Relaxed point defects in Zn4Se3S (P-43m)

Each is one defect in a periodic cell, named by the atoms that it adds and removes. Nearby atoms may have rearranged, and its site needn't be the most stable one. Unless it was free, the lattice is the bulk crystal's, which may come from another functional.

As in place of one Se atom (AsS6Se17Zn24, charge +1, atomic moments summing to 1.3 μB), relaxed in r2SCAN:
48
Lattice="-5.5966 -5.5966 5.5966 -5.5966 5.5966 5.5966 -5.5966 0 -11.1933" pbc="T T T"
Se -8.331 0.037 -8.418
Zn -9.797 -1.35 -6.983
Zn -6.975 1.342 -6.859
Se -8.388 -2.794 -5.62
S -11.152 0.004 -5.619
S -5.581 -0.01 -5.58
Se -8.393 2.811 -5.575
Zn -9.881 -4.233 -4.317
Zn -6.96 -1.382 -4.224
Zn -9.83 1.362 -4.212
Zn -4.225 1.363 -4.212
As -11.161 -2.812 -2.814
Se -5.596 -2.799 -2.789
Se -13.958 -0.023 -2.798
Se -8.437 -0.048 -2.794
Se -2.794 -0.01 -2.805
Se -11.189 2.805 -2.805
Se -5.62 2.777 -2.788
Zn -4.234 -1.363 -1.362
Zn -12.539 1.371 -1.371
Zn -9.827 4.227 -1.364
Zn -9.901 -1.342 -1.275
Zn -6.981 1.34 -1.349
Se -8.412 -2.799 0.004
S -11.222 0.028 0.043
S -5.596 -0.009 -0.003
Se -8.396 2.794 -0.004
Zn -4.232 1.357 1.343
Zn -6.953 -1.359 1.362
Zn -12.559 -1.345 1.4
Zn -9.818 1.378 1.379
Zn -6.955 4.228 1.354
Se -5.565 -2.794 2.783
Se -14.037 0.035 2.792
Se -8.396 -0.01 2.797
Se -5.591 2.776 2.777
Zn -6.941 -4.247 4.193
Zn -9.85 -1.359 4.222
Zn -12.567 1.366 4.234
Zn -6.968 1.366 4.218
Zn -4.23 4.203 4.203
S -5.59 5.565 5.538
Se -8.377 -2.821 5.569
S -11.198 -0.002 5.59
Se -8.386 2.791 5.592
Zn -6.99 -1.308 6.854
Zn -9.817 1.353 6.939
Zn -6.932 4.227 6.927

As in place of one Se atom (AsS6Se17Zn24, charge +3), relaxed in r2SCAN:
48
Lattice="-5.5966 -5.5966 5.5966 -5.5966 5.5966 5.5966 -5.5966 0 -11.1933" pbc="T T T"
Se -8.023 0.111 -8.566
Zn -9.995 -1.544 -6.753
Zn -7.191 1.092 -6.45
S -11.083 0.164 -5.692
Se -8.474 -2.829 -5.482
S -5.559 -0.08 -5.478
Se -8.413 2.823 -5.508
Zn -12.369 4.082 -4.419
Zn -10.029 -4.405 -4.316
Zn -4.237 1.379 -4.162
Zn -6.965 -1.437 -4.134
Zn -9.831 1.423 -4.106
As -12.165 -3.486 -3.367
Se -8.405 -0.007 -2.776
Se -2.769 0.013 -2.806
Se -5.612 2.803 -2.754
Se -11.22 2.795 -2.728
Zn -7.034 -4.198 -1.385
Zn -4.195 -1.36 -1.396
Zn -12.606 1.412 -1.309
Zn -6.955 1.367 -1.316
Zn -9.812 4.213 -1.343
Zn -9.614 -1.03 -1.014
Se -8.451 -2.809 0.021
S -5.566 -0.037 -0.034
Se -8.399 2.781 0.011
S -11.269 0.047 0.071
Zn -6.957 -1.37 1.318
Zn -4.256 1.283 1.312
Zn -6.979 4.236 1.328
Zn -9.839 1.406 1.397
Zn -12.593 -1.32 1.451
Se -5.537 -2.744 2.739
Se -5.537 2.768 2.65
Se -14.092 0.045 2.81
Se -8.364 -0.014 2.787
Se -11.185 2.778 2.855
Zn -10.115 -1.046 4.012
Zn -6.755 -4.373 4.1
Zn -6.942 1.451 4.099
Zn -4.108 4.062 4.06
S -5.475 5.37 5.364
Se -8.364 2.78 5.534
S -11.248 0.07 5.619
Se -7.924 -2.972 5.824
Zn -7.178 -0.793 6.608
Zn -9.804 1.408 6.907
Se -8.395 0.063 8.39

As in place of one Se atom (AsS6Se17Zn24, charge +2, atomic moments summing to 0.6 μB), relaxed in r2SCAN:
48
Lattice="-5.5966 -5.5966 5.5966 -5.5966 5.5966 5.5966 -5.5966 0 -11.1933" pbc="T T T"
Se -8.401 -0.174 -8.387
Zn -9.844 -1.46 -6.91
Zn -7.09 1.273 -6.925
S -11.099 0.093 -5.664
S -5.624 0.008 -5.615
Se -8.357 2.789 -5.585
Se -8.411 -2.823 -5.543
Zn -9.902 -4.348 -4.384
Zn -6.95 -1.382 -4.23
Zn -4.273 1.345 -4.23
Zn -9.81 1.428 -4.204
As -11.782 -3.181 -3.375
Se -5.607 -2.792 -2.788
Se -8.393 0.009 -2.813
Se -2.82 0.013 -2.793
Se -11.191 2.786 -2.776
Se -5.598 2.785 -2.763
Zn -7.017 -4.205 -1.413
Zn -4.241 -1.369 -1.373
Zn -9.845 4.245 -1.363
Zn -12.565 1.419 -1.337
Zn -6.964 1.365 -1.316
Zn -9.606 -1.041 -1.073
Se -8.449 -2.816 -0.007
S -5.595 -0.027 -0.002
Se -8.417 2.801 -0.004
S -11.245 0.03 0.051
Zn -6.961 -1.4 1.35
Zn -12.586 -1.36 1.413
Zn -4.241 1.216 1.431
Zn -9.834 1.404 1.389
Zn -7.003 4.231 1.356
Se -5.574 2.768 2.696
Se -5.619 -2.812 2.806
Se -14.059 0.028 2.781
Se -8.368 -0.003 2.797
Zn -10.111 -1.056 4.007
Zn -4.173 4.088 4.141
Zn -6.837 -4.389 4.196
Zn -6.938 1.419 4.181
S -5.542 5.372 5.482
S -11.26 0.05 5.615
Se -8.402 2.771 5.553
Se -7.89 -3.069 6.032
Zn -6.979 -0.89 6.896
Zn -9.854 1.418 6.928
Zn -6.928 4.137 6.909
Se -8.444 0.077 8.434

As in place of one Se atom (AsS12Se35Zn48, charge -1), relaxed in r2SCAN:
96
Lattice="5.5966 11.1933 5.5966 5.5966 5.5966 -11.1933 -5.5966 11.1933 -5.5966" pbc="T T T"
Zn 1.317 18.211 -15.368
Se 0.002 14 -13.99
Zn 1.366 15.455 -12.556
Zn 4.241 12.557 -12.544
Zn 4.216 18.143 -12.55
S -0.001 11.194 -11.195
S 5.587 11.201 -11.198
Se 2.795 13.998 -11.197
S -0.009 16.78 -11.182
Se 2.809 19.598 -11.192
Zn 1.367 18.153 -9.861
Zn 4.286 9.775 -9.772
Zn 1.372 12.554 -9.83
Zn -1.362 15.434 -9.83
Zn 4.233 15.421 -9.828
Zn 6.954 18.137 -9.825
Zn 4.228 21.015 -9.837
Se 0.008 8.392 -8.401
As 5.597 8.393 -8.394
Se -2.792 11.194 -8.395
Se 2.788 11.199 -8.402
Se 0.004 13.993 -8.405
Se 5.598 13.983 -8.398
Se 2.798 16.792 -8.401
Se 5.595 19.584 -8.398
Se 2.799 22.391 -8.394
Zn 4.289 7.017 -7.012
Zn 1.382 9.831 -6.96
Zn 6.903 9.777 -7.018
Zn 4.232 12.536 -6.962
Zn -1.352 12.567 -6.957
Zn 1.363 15.425 -6.97
Zn 6.957 15.419 -6.967
Zn 4.24 18.142 -6.964
Zn 1.36 21.017 -6.973
Zn 6.958 21.018 -6.964
Zn 4.238 23.754 -6.957
Zn 9.83 18.151 -6.927
S -0.004 5.594 -5.591
Se -2.794 8.394 -5.598
Se 2.782 8.382 -5.588
S 0.002 11.193 -5.603
S 5.599 11.202 -5.59
Se -2.788 13.983 -5.609
Se 2.794 13.989 -5.6
Se 8.397 13.994 -5.593
S 0.004 16.784 -5.602
S 5.595 16.781 -5.599
Se 2.802 19.585 -5.603
Se 8.38 19.6 -5.604
Zn 4.232 9.825 -4.264
Zn 1.365 6.959 -4.225
Zn -1.355 9.838 -4.233
Zn 1.362 12.549 -4.236
Zn 6.95 12.551 -4.239
Zn -1.385 15.427 -4.239
Zn 4.228 15.422 -4.239
Zn 9.829 15.453 -4.233
Zn 1.364 18.143 -4.245
Zn 6.983 18.141 -4.24
Zn 4.237 21.024 -4.235
Se -0.007 2.798 -2.79
Se -2.796 5.602 -2.797
Se 2.795 5.593 -2.791
Se -0.004 8.392 -2.795
Se 5.596 8.393 -2.809
Se -2.783 11.186 -2.81
Se 2.799 11.187 -2.8
Se -0.007 13.986 -2.802
Se 5.586 13.986 -2.794
Se -2.784 16.799 -2.792
Se 2.798 16.788 -2.799
Se 8.381 16.78 -2.782
Se 0.008 19.586 -2.809
Zn 4.241 6.956 -1.366
Zn 1.36 9.826 -1.368
Zn 4.227 12.547 -1.36
Zn 1.353 15.42 -1.371
Zn 6.952 15.426 -1.365
Zn -1.36 18.151 -1.367
Zn 4.242 18.154 -1.364
Zn 1.358 21.026 -1.365
Zn 1.355 4.238 -1.339
Se 2.799 8.39 -0.004
S 0 11.184 0.001
S 5.596 11.186 -0.001
Se 2.789 13.985 0.003
Se 8.389 13.986 0.007
S 0.004 16.789 0.001
S 0.013 22.375 -0.009
Zn 1.367 6.934 1.361
Zn 4.226 9.825 1.362
Zn 6.952 12.551 1.375
Zn 4.229 15.424 1.365
Zn 1.364 18.156 1.365
Se 2.803 11.192 2.803

As in place of one Se atom (AsS12Se35Zn48, atomic moments summing to 0.6 μB), relaxed in r2SCAN:
96
Lattice="5.5966 11.1933 5.5966 5.5966 5.5966 -11.1933 -5.5966 11.1933 -5.5966" pbc="T T T"
Zn 1.253 18.12 -15.444
Zn 1.367 15.428 -12.568
Zn 4.196 18.163 -12.558
Zn 4.213 23.734 -12.547
Se 2.815 8.417 -11.193
S 0.008 11.193 -11.198
Se -2.793 13.996 -11.196
Se 2.802 13.994 -11.204
S 5.572 16.799 -11.199
Se 2.779 19.609 -11.194
S 5.589 22.381 -11.193
S 0.028 16.753 -11.144
Zn 4.324 9.848 -9.849
Zn 1.378 12.546 -9.834
Zn -1.363 15.406 -9.809
Zn 4.229 15.428 -9.828
Zn 1.386 18.157 -9.814
Zn 6.937 18.16 -9.839
Zn 4.221 21.023 -9.829
Se 2.835 5.628 -8.382
Se 0.003 8.402 -8.396
As 5.601 8.432 -8.405
Se 2.815 11.194 -8.403
Se 8.365 11.177 -8.381
Se 0.002 13.973 -8.377
Se 5.591 13.996 -8.389
Se 2.804 16.787 -8.374
Se 8.382 16.8 -8.406
Se 5.591 19.6 -8.393
Se 2.801 22.397 -8.385
Se 5.602 25.182 -8.404
Zn 1.376 9.835 -6.972
Zn 6.955 15.435 -6.959
Zn 9.819 18.16 -6.969
Zn 1.363 21.026 -6.961
Zn 6.97 21.023 -6.965
Zn 4.248 23.751 -6.958
Zn 4.35 6.93 -6.931
Zn 6.856 9.846 -6.926
Zn -1.376 12.545 -6.942
Zn 4.211 12.57 -6.949
Zn 1.355 15.427 -6.948
Zn 4.244 18.156 -6.949
S 0.014 5.605 -5.595
Se 2.842 8.395 -5.627
S 0.006 11.189 -5.601
S 5.584 11.244 -5.551
Se -2.835 13.981 -5.579
Se 2.788 14.002 -5.576
Se 8.385 13.995 -5.592
S -0.017 16.782 -5.592
S 5.613 16.803 -5.583
Se 2.794 19.586 -5.591
Zn 1.389 6.967 -4.255
Zn -1.368 9.84 -4.239
Zn 4.231 9.844 -4.227
Zn 1.343 12.559 -4.22
Zn 6.958 12.583 -4.2
Zn -1.385 15.422 -4.229
Zn 4.24 15.442 -4.231
Zn 9.822 15.426 -4.233
Zn 1.356 18.14 -4.235
Zn 6.99 18.173 -4.23
Zn 4.239 21.028 -4.241
Se 0.005 2.801 -2.808
Se 2.806 5.602 -2.8
Se 0.017 8.417 -2.824
Se 5.594 8.398 -2.797
Se -2.819 11.206 -2.82
Se 2.797 11.208 -2.789
Se -0.014 13.999 -2.791
Se 5.598 14.02 -2.776
Se 2.797 16.796 -2.794
Se -0.018 19.569 -2.806
Se 2.798 22.38 -2.799
Zn 1.359 4.242 -1.367
Zn -1.359 6.984 -1.4
Zn 4.235 6.964 -1.354
Zn 1.354 9.847 -1.356
Zn 4.24 12.562 -1.351
Zn 1.359 15.429 -1.363
Zn 6.979 15.451 -1.363
Zn 4.247 18.153 -1.364
Zn 1.359 20.999 -1.385
S 0.005 5.642 -0.041
Se 2.793 8.407 0.002
S 5.601 11.193 0.002
Se 2.795 13.996 0.004
Se 2.805 19.589 -0.01
Zn 1.363 18.149 1.345
Zn 1.367 6.964 1.367
Zn 4.232 9.839 1.365
Zn 6.969 12.554 1.356
Zn 4.239 15.435 1.357
Se 2.797 16.8 2.786
S 5.574 11.153 5.55
